Relaxed structures: F-43m HoNiSb(110) on I-42d CuInSe2(101)

4 cells of HoNiSb(110) on 3 of CuInSe2(101), with [1-11] along [1-3-1]; the film is strained by +3.4% and −2.2% in the plane and +0.2% along its normal. The learned potential PET-MAD placed the film on the substrate, for up to three pairs of terminations. DFT then relaxed up to 6 Å on each side of the interface, with the rest of the substrate held and the rest of the film rigid, and the same atoms of each slab alone.

The interface (30 Cu, 40 Ho, 30 In, 40 Ni, 40 Sb and 60 Se atoms), relaxed in r2SCAN+rVV10:
240
Lattice="8.6791 6.4874 0 -8.6791 6.4874 0 0 0 60.48" pbc="T T F"
Se 1.609 2.059 6.755
Se -1.284 8.546 6.755
Se 4.502 8.546 6.755
Cu 0.001 0.68 7.529
Cu -2.892 7.167 7.529
Cu 2.894 7.167 7.529
Cu 0.295 3.376 8.124
Cu -2.598 9.863 8.124
Cu 3.188 9.863 8.124
Se -4.482 5.729 8.303
Se 1.304 5.729 8.303
Se 7.09 5.729 8.303
In -5.903 7.874 8.947
In -0.117 7.874 8.947
In 5.669 7.874 8.947
Se -1.355 3.284 9.761
Se -4.248 9.772 9.761
Se 1.538 9.772 9.761
In -2.915 5.309 10.351
In 2.871 5.309 10.351
In -0.022 11.796 10.351
Se -7.224 7.289 11.153
Se -1.438 7.289 11.153
Se 4.348 7.289 11.153
Cu 0 2.654 11.645
Cu -2.893 9.141 11.645
Cu 2.893 9.141 11.645
Se -4.514 4.598 12.292
Se 1.272 4.598 12.292
Se -1.621 11.085 12.292
Cu -5.786 6.542 12.94
Cu 0 6.542 12.94
Cu 5.786 6.542 12.94
Se -1.446 1.922 13.431
Se -4.34 8.409 13.431
Se 1.446 8.409 13.431
In -2.893 3.944 14.234
In 2.893 3.944 14.234
In 0 10.431 14.234
Se -7.058 5.888 14.882
Se -1.272 5.888 14.882
Se 4.514 5.888 14.882
In 0 1.345 15.529
In -2.893 7.833 15.529
In 2.893 7.833 15.529
Se -4.34 3.368 16.333
Se 1.446 3.368 16.333
Se -1.446 9.855 16.333
Cu -5.786 5.234 16.824
Cu 0 5.234 16.824
Cu 5.786 5.234 16.824
Se -4.514 7.178 17.471
Se 1.272 7.178 17.471
Se 7.058 7.178 17.471
Cu -2.893 2.635 18.119
Cu 2.893 2.635 18.119
Cu 0 9.123 18.119
Se -1.447 4.502 18.61
Se 4.34 4.502 18.61
Se 1.446 10.989 18.61
In 0 0.037 19.413
In -2.893 6.524 19.413
In 2.893 6.524 19.413
Se 1.621 1.981 20.061
Se -1.272 8.469 20.061
Se 4.514 8.469 20.061
In 0 3.926 20.708
In -2.893 10.413 20.708
In 2.893 10.413 20.708
Se -4.34 5.948 21.512
Se 1.447 5.948 21.512
Se 7.233 5.948 21.512
Cu -5.786 7.814 22.003
Cu 0 7.814 22.003
Cu 5.786 7.814 22.003
Se -1.621 3.271 22.65
Se 4.165 3.271 22.65
Se 1.272 9.759 22.65
Cu -2.893 5.216 23.297
Cu 2.893 5.216 23.297
Cu 0 11.703 23.297
Se -7.233 7.082 23.788
Se -1.446 7.082 23.788
Se 4.339 7.082 23.788
In 0 2.617 24.592
In -2.893 9.104 24.592
In 2.893 9.104 24.592
Se -4.165 4.561 25.24
Se 1.621 4.561 25.24
Se -1.272 11.049 25.24
In -5.786 6.506 25.887
In 0 6.506 25.887
In 5.786 6.506 25.887
Se -1.454 2.037 26.716
Se -4.232 8.433 26.73
Se 1.456 8.519 26.708
Cu 2.971 3.803 27.085
Cu -2.877 3.917 27.183
Cu -0.031 10.364 27.229
Se 4.148 5.806 27.766
Se -7.523 5.922 27.788
Se -1.549 5.832 27.854
Cu 2.934 7.764 28.479
Cu -2.869 7.722 28.643
Cu -0.222 1.279 28.694
Se 1.552 2.985 28.838
Se 4.3 9.71 28.918
Se -1.401 9.592 29.074
In 0.53 5.346 29.379
In 6.051 5.39 29.509
In -5.881 5.197 29.657
Se -4.07 6.88 30.628
Se 1.832 7.254 30.61
Se 7.019 7.494 30.647
In 3.007 2.461 30.966
In -3.274 3.338 31.347
In -0.071 8.952 31.338
Se -0.544 4.466 31.528
Se 4.371 4.761 31.482
Se 0.754 11.692 31.477
Ho 6.896 5.718 33.215
Ho 2.405 5.736 33.269
Ho -5.98 5.597 33.408
Ho -1.994 5.71 33.405
Ni 0.398 10.352 33.498
Sb -1.878 8.907 33.589
Sb 2.461 2.502 33.714
Ni -3.958 3.851 33.715
Ni 0.267 3.91 33.692
Ni 4.706 3.961 33.678
Sb 2.585 8.88 33.673
Sb -1.819 2.384 33.911
Sb 0.319 5.533 35.701
Sb 4.684 5.519 35.689
Ni -6.15 7.089 35.719
Ni 2.484 7.09 35.732
Sb 0.34 11.998 35.662
Sb -3.984 5.512 35.781
Ni -1.825 7.138 35.773
Ni 6.856 7.065 35.765
Ho -3.989 8.77 35.803
Ho 0.351 8.773 35.766
Ho 0.364 2.24 35.872
Ho 4.648 8.687 35.907
Sb -1.827 2.257 38.033
Sb 2.527 2.266 38.016
Ni -4.001 3.907 38.028
Ni 0.343 3.89 38.02
Ni 4.678 3.88 38
Ho -6.187 5.521 37.958
Ho -1.812 5.526 37.974
Ho 2.51 5.518 37.951
Ho 6.85 5.496 37.963
Sb -1.821 8.752 37.998
Sb 2.485 8.752 38.022
Ni 0.343 10.369 37.986
Ho 0.341 2.273 40.203
Sb -3.999 5.503 40.203
Sb 0.34 5.503 40.203
Sb 4.68 5.503 40.203
Ni -6.169 7.123 40.203
Ni -1.829 7.123 40.203
Ni 2.51 7.123 40.203
Ni 6.85 7.123 40.203
Ho -3.999 8.76 40.203
Ho 0.341 8.76 40.203
Ho 4.68 8.76 40.203
Sb 0.34 11.99 40.203
Sb -1.829 2.259 42.425
Sb 2.51 2.259 42.425
Ni -3.999 3.879 42.425
Ni 0.34 3.879 42.425
Ni 4.68 3.879 42.425
Ho -6.169 5.516 42.425
Ho -1.829 5.516 42.425
Ho 2.51 5.516 42.425
Ho 6.85 5.516 42.425
Sb -1.829 8.746 42.425
Sb 2.51 8.746 42.425
Ni 0.34 10.366 42.425
Ho 0.341 2.273 44.647
Sb -3.999 5.503 44.646
Sb 0.34 5.503 44.646
Sb 4.68 5.503 44.646
Ni -6.169 7.123 44.647
Ni -1.829 7.123 44.647
Ni 2.51 7.123 44.647
Ni 6.85 7.123 44.647
Ho -3.999 8.76 44.647
Ho 0.341 8.76 44.647
Ho 4.68 8.76 44.647
Sb 0.34 11.99 44.646
Sb -1.829 2.259 46.868
Sb 2.51 2.259 46.868
Ni -3.999 3.879 46.869
Ni 0.34 3.879 46.869
Ni 4.68 3.879 46.869
Ho -6.169 5.516 46.869
Ho -1.829 5.516 46.869
Ho 2.51 5.516 46.869
Ho 6.85 5.516 46.869
Sb -1.829 8.746 46.868
Sb 2.51 8.746 46.868
Ni 0.34 10.366 46.869
Ho 0.341 2.273 49.091
Sb -3.999 5.503 49.09
Sb 0.34 5.503 49.09
Sb 4.68 5.503 49.09
Ni -6.169 7.123 49.091
Ni -1.829 7.123 49.091
Ni 2.51 7.123 49.091
Ni 6.85 7.123 49.091
Ho -3.999 8.76 49.091
Ho 0.341 8.76 49.091
Ho 4.68 8.76 49.091
Sb 0.34 11.99 49.09
Ni -3.999 3.852 51.344
Ni 0.34 3.852 51.344
Ni 4.68 3.852 51.344
Ho -6.169 5.511 51.332
Ho -1.829 5.511 51.332
Ho 2.51 5.511 51.332
Ho 6.85 5.511 51.332
Ni 0.34 10.339 51.344
Sb -1.831 2.281 51.352
Sb 2.508 2.281 51.352
Sb -1.831 8.768 51.352
Sb 2.508 8.768 51.352
Ni -6.172 7.097 53.373
Ni -1.833 7.097 53.373
Ni 2.507 7.097 53.373
Ni 6.846 7.097 53.373
Ho 0.338 2.325 53.601
Ho -4.002 8.812 53.601
Ho 0.337 8.812 53.601
Ho 4.677 8.812 53.601
Sb -4 5.59 53.655
Sb 0.34 5.59 53.655
Sb 4.679 5.59 53.655
Sb 0.34 12.078 53.655

The strained slab of F-43m HoNiSb(110) alone (40 Ho, 40 Ni and 40 Sb atoms), relaxed in r2SCAN+rVV10:
120
Lattice="8.6791 6.4874 0 -8.6791 6.4874 0 0 0 33.6" pbc="T T F"
Sb -1.82 2.373 6.752
Sb 2.519 2.373 6.752
Ho -6.159 5.578 6.838
Ho -1.82 5.577 6.838
Ho 2.519 5.578 6.838
Ho 6.859 5.578 6.838
Sb -1.82 8.86 6.752
Sb 2.519 8.86 6.752
Ni -3.99 3.926 7.062
Ni 0.35 3.925 7.062
Ni 4.689 3.925 7.062
Ni 0.35 10.413 7.062
Ho 0.35 2.303 9.034
Sb -3.99 5.572 9.032
Sb 0.35 5.572 9.032
Sb 4.689 5.572 9.032
Ni -6.16 7.099 9.034
Ni -1.82 7.099 9.034
Ni 2.519 7.098 9.034
Ni 6.859 7.098 9.034
Ho -3.99 8.79 9.034
Ho 0.35 8.79 9.034
Ho 4.689 8.79 9.034
Sb 0.35 12.059 9.032
Sb -1.82 2.302 11.26
Sb 2.52 2.302 11.26
Ni -3.99 3.929 11.271
Ni 0.35 3.929 11.272
Ni 4.689 3.929 11.272
Ho -6.16 5.549 11.254
Ho -1.82 5.549 11.254
Ho 2.519 5.549 11.254
Ho 6.859 5.549 11.254
Sb -1.82 8.79 11.26
Sb 2.52 8.79 11.26
Ni 0.35 10.417 11.272
Ho 0.35 2.315 13.472
Sb -3.99 5.545 13.472
Sb 0.35 5.545 13.472
Sb 4.689 5.545 13.472
Ni -6.159 7.165 13.472
Ni -1.82 7.165 13.472
Ni 2.52 7.165 13.472
Ni 6.859 7.165 13.472
Ho -3.99 8.802 13.472
Ho 0.35 8.802 13.472
Ho 4.689 8.802 13.472
Sb 0.35 12.032 13.472
Sb -1.82 2.301 15.694
Sb 2.52 2.301 15.694
Ni -3.99 3.921 15.694
Ni 0.35 3.921 15.694
Ni 4.689 3.921 15.694
Ho -6.159 5.559 15.694
Ho -1.82 5.559 15.694
Ho 2.52 5.559 15.694
Ho 6.859 5.559 15.694
Sb -1.82 8.788 15.694
Sb 2.52 8.788 15.694
Ni 0.35 10.409 15.694
Ho 0.35 2.315 17.916
Sb -3.99 5.545 17.915
Sb 0.35 5.545 17.915
Sb 4.689 5.545 17.915
Ni -6.159 7.165 17.916
Ni -1.82 7.165 17.916
Ni 2.52 7.165 17.916
Ni 6.859 7.165 17.916
Ho -3.99 8.802 17.916
Ho 0.35 8.802 17.916
Ho 4.689 8.802 17.916
Sb 0.35 12.032 17.915
Sb -1.82 2.301 20.137
Sb 2.52 2.301 20.137
Ni -3.99 3.921 20.138
Ni 0.35 3.921 20.138
Ni 4.689 3.921 20.138
Ho -6.159 5.559 20.138
Ho -1.82 5.559 20.138
Ho 2.52 5.559 20.138
Ho 6.859 5.559 20.138
Sb -1.82 8.788 20.137
Sb 2.52 8.788 20.137
Ni 0.35 10.409 20.138
Ho 0.35 2.315 22.36
Sb -3.99 5.545 22.359
Sb 0.35 5.545 22.359
Sb 4.689 5.545 22.359
Ni -6.159 7.165 22.36
Ni -1.82 7.165 22.36
Ni 2.52 7.165 22.36
Ni 6.859 7.165 22.36
Ho -3.99 8.802 22.36
Ho 0.35 8.802 22.36
Ho 4.689 8.802 22.36
Sb 0.35 12.032 22.359
Sb -1.822 2.323 24.621
Sb 2.518 2.323 24.621
Ni -3.99 3.894 24.613
Ni 0.35 3.894 24.613
Ni 4.689 3.894 24.613
Ho -6.159 5.553 24.601
Ho -1.82 5.553 24.601
Ho 2.52 5.553 24.601
Ho 6.859 5.553 24.601
Sb -1.822 8.811 24.621
Sb 2.518 8.811 24.621
Ni 0.35 10.382 24.613
Ni -6.163 7.139 26.642
Ni -1.823 7.139 26.642
Ni 2.516 7.139 26.642
Ni 6.856 7.139 26.642
Ho 0.347 2.367 26.87
Sb -3.99 5.633 26.924
Sb 0.349 5.633 26.924
Sb 4.689 5.633 26.924
Ho -3.992 8.854 26.87
Ho 0.347 8.854 26.87
Ho 4.687 8.854 26.87
Sb 0.349 12.12 26.924

The interface (30 Cu, 40 Ho, 30 In, 40 Ni, 40 Sb and 60 Se atoms), relaxed in r2SCAN+rVV10:
240
Lattice="8.6791 6.4874 0 -8.6791 6.4874 0 0 0 60.48" pbc="T T F"
Se -4.401 5.8 6.917
Se 1.385 5.8 6.917
Se 7.171 5.8 6.917
Se -1.185 3.359 8.085
Se -4.078 9.846 8.085
Se 1.708 9.846 8.085
In -5.349 7.661 8.293
In 0.437 7.661 8.293
In 6.223 7.661 8.293
In -2.87 5.156 8.859
In 2.916 5.156 8.859
In 0.023 11.643 8.859
Se -7.359 7.267 9.82
Se -1.573 7.267 9.82
Se 4.214 7.267 9.82
Cu -0.144 2.715 10.142
Cu -3.037 9.202 10.142
Cu 2.749 9.202 10.142
Se -4.494 4.567 10.855
Se 1.292 4.567 10.855
Se -1.601 11.055 10.855
Cu -5.768 6.517 11.484
Cu 0.018 6.517 11.484
Cu 5.804 6.517 11.484
Se -1.458 1.921 12.011
Se -4.351 8.408 12.011
Se 1.434 8.408 12.011
In -2.893 3.944 12.806
In 2.893 3.944 12.806
In 0 10.431 12.806
Se -7.058 5.888 13.453
Se -1.272 5.888 13.453
Se 4.514 5.888 13.453
In 0 1.345 14.101
In -2.893 7.833 14.101
In 2.893 7.833 14.101
Se -4.34 3.368 14.904
Se 1.446 3.368 14.904
Se -1.446 9.855 14.904
Cu -5.786 5.234 15.395
Cu 0 5.234 15.395
Cu 5.786 5.234 15.395
Se -4.514 7.178 16.043
Se 1.272 7.178 16.043
Se 7.058 7.178 16.043
Cu -2.893 2.635 16.69
Cu 2.893 2.635 16.69
Cu 0 9.123 16.69
Se -1.447 4.502 17.181
Se 4.34 4.502 17.181
Se 1.446 10.989 17.181
In 0 0.037 17.985
In -2.893 6.524 17.985
In 2.893 6.524 17.985
Se 1.621 1.981 18.632
Se -1.272 8.469 18.632
Se 4.514 8.469 18.632
In 0 3.926 19.279
In -2.893 10.413 19.279
In 2.893 10.413 19.279
Se -4.34 5.948 20.083
Se 1.447 5.948 20.083
Se 7.233 5.948 20.083
Cu -5.786 7.814 20.574
Cu 0 7.814 20.574
Cu 5.786 7.814 20.574
Se -1.621 3.271 21.221
Se 4.165 3.271 21.221
Se 1.272 9.759 21.221
Cu -2.893 5.216 21.869
Cu 2.893 5.216 21.869
Cu 0 11.703 21.869
Se -7.233 7.082 22.36
Se -1.446 7.082 22.36
Se 4.339 7.082 22.36
In 0 2.617 23.163
In -2.893 9.104 23.163
In 2.893 9.104 23.163
Se -4.165 4.561 23.811
Se 1.621 4.561 23.811
Se -1.272 11.049 23.811
In -5.786 6.506 24.458
In 0 6.506 24.458
In 5.786 6.506 24.458
Se -1.446 2.041 25.262
Se -4.339 8.528 25.262
Se 1.447 8.528 25.262
Cu -2.893 3.907 25.753
Cu 2.893 3.907 25.753
Cu 0 10.395 25.753
Se -7.407 5.852 26.4
Se -1.621 5.852 26.4
Se 4.165 5.851 26.4
Cu -2.846 7.792 26.97
Cu 0.055 1.396 27.134
Cu 2.909 7.803 27.062
Se -1.489 9.689 27.462
Se 4.36 9.667 27.526
Se 1.594 3.101 27.831
In 0.15 5.159 28.224
In -5.68 5.28 28.238
In 5.718 5.18 28.365
Se -4.295 7.376 28.843
Se 1.75 7.102 29.075
Se 7.322 7.122 29.08
In 0.288 9.219 29.26
In -2.768 2.829 29.634
Se -1.724 5.245 30.042
Se 1.385 11.389 30.238
Se 4.258 4.621 30.455
In -5.741 8.68 30.613
Cu -3.632 6.601 30.99
Cu 2.847 6.511 31.229
Cu 8.3 6.487 31.323
Se 3.798 9.03 31.469
Cu -2.206 11.182 31.475
Se -1.015 9.006 31.552
Se -0.689 2.619 31.747
Cu -5.3 4.956 32.057
Cu -0.762 5.087 32.285
Ni -5.175 7.337 32.925
Ho 1.373 9.303 33.135
Ho -3.143 9.215 33.283
Ho -2.912 2.764 33.413
Ho 1.421 2.754 33.413
Sb -2.989 5.993 33.427
Sb 1.391 6.037 33.364
Ni 3.57 7.549 33.431
Sb -7.352 5.993 33.486
Sb 5.768 6.055 33.506
Ni -0.826 7.485 33.472
Ni -0.763 1.04 33.551
Sb -0.81 9.144 35.541
Ni 5.7 4.272 35.601
Ho -0.794 5.904 35.599
Ho -5.166 5.966 35.577
Ho 3.535 5.96 35.606
Sb 3.498 9.175 35.576
Ni 1.363 10.734 35.584
Sb -0.78 2.667 35.669
Sb 3.545 2.749 35.668
Ni -3.01 4.297 35.659
Ni 1.391 4.294 35.66
Ho -0.788 12.373 35.694
Ho -2.991 2.695 37.826
Sb -7.297 5.917 37.847
Sb -2.98 5.929 37.823
Sb 1.366 5.933 37.839
Sb 5.696 5.928 37.847
Ni -5.137 7.549 37.822
Ni -0.802 7.534 37.813
Ni 3.527 7.551 37.836
Ho -2.948 9.173 37.825
Ho 1.353 9.173 37.811
Ni -0.803 1.067 37.862
Ho 1.371 2.692 37.853
Sb -0.804 2.682 40.046
Sb 3.535 2.682 40.046
Ni -2.974 4.302 40.046
Ni 1.366 4.302 40.046
Ni 5.705 4.302 40.046
Ho -5.144 5.94 40.046
Ho -0.804 5.94 40.046
Ho 3.536 5.94 40.046
Ho 7.875 5.94 40.046
Sb -0.804 9.17 40.046
Sb 3.535 9.169 40.046
Ni 1.366 10.79 40.046
Ni -0.804 1.059 42.268
Ho -2.974 2.696 42.268
Ho 1.366 2.696 42.268
Sb -7.313 5.926 42.267
Sb -2.974 5.926 42.267
Sb 1.366 5.926 42.267
Sb 5.705 5.926 42.267
Ni -5.144 7.546 42.268
Ni -0.804 7.546 42.268
Ni 3.535 7.546 42.268
Ho -2.974 9.183 42.268
Ho 1.366 9.183 42.268
Sb -0.804 2.682 44.489
Sb 3.535 2.682 44.489
Ni -2.974 4.302 44.49
Ni 1.366 4.302 44.49
Ni 5.705 4.302 44.49
Ho -5.144 5.94 44.49
Ho -0.804 5.94 44.49
Ho 3.536 5.94 44.49
Ho 7.875 5.94 44.49
Sb -0.804 9.17 44.489
Sb 3.535 9.169 44.489
Ni 1.366 10.79 44.49
Ni -0.804 1.059 46.712
Ho -2.974 2.696 46.712
Ho 1.366 2.696 46.712
Sb -7.313 5.926 46.711
Sb -2.974 5.926 46.711
Sb 1.366 5.926 46.711
Sb 5.705 5.926 46.711
Ni -5.144 7.546 46.712
Ni -0.804 7.546 46.712
Ni 3.535 7.546 46.712
Ho -2.974 9.183 46.712
Ho 1.366 9.183 46.712
Sb -0.804 2.682 48.933
Sb 3.535 2.682 48.933
Ni -2.974 4.302 48.934
Ni 1.366 4.302 48.934
Ni 5.705 4.302 48.934
Ho -5.144 5.94 48.933
Ho -0.804 5.94 48.933
Ho 3.536 5.94 48.933
Ho 7.875 5.94 48.933
Sb -0.804 9.17 48.933
Sb 3.535 9.169 48.933
Ni 1.366 10.79 48.934
Ni -0.804 1.032 51.187
Ho -2.974 2.691 51.175
Ho 1.366 2.691 51.175
Sb -7.315 5.948 51.195
Sb -2.976 5.948 51.195
Sb 1.364 5.948 51.195
Sb 5.703 5.948 51.195
Ni -5.144 7.519 51.187
Ni -0.804 7.519 51.187
Ni 3.535 7.519 51.187
Ho -2.974 9.178 51.175
Ho 1.366 9.178 51.175
Ni -2.977 4.276 53.216
Ni 1.362 4.276 53.216
Ni 5.702 4.276 53.216
Ni 1.362 10.764 53.216
Ho -5.146 5.992 53.444
Ho -0.807 5.992 53.444
Ho 3.533 5.992 53.444
Ho 7.872 5.992 53.444
Sb -0.805 2.77 53.498
Sb 3.535 2.77 53.498
Sb -0.805 9.257 53.498
Sb 3.535 9.257 53.498
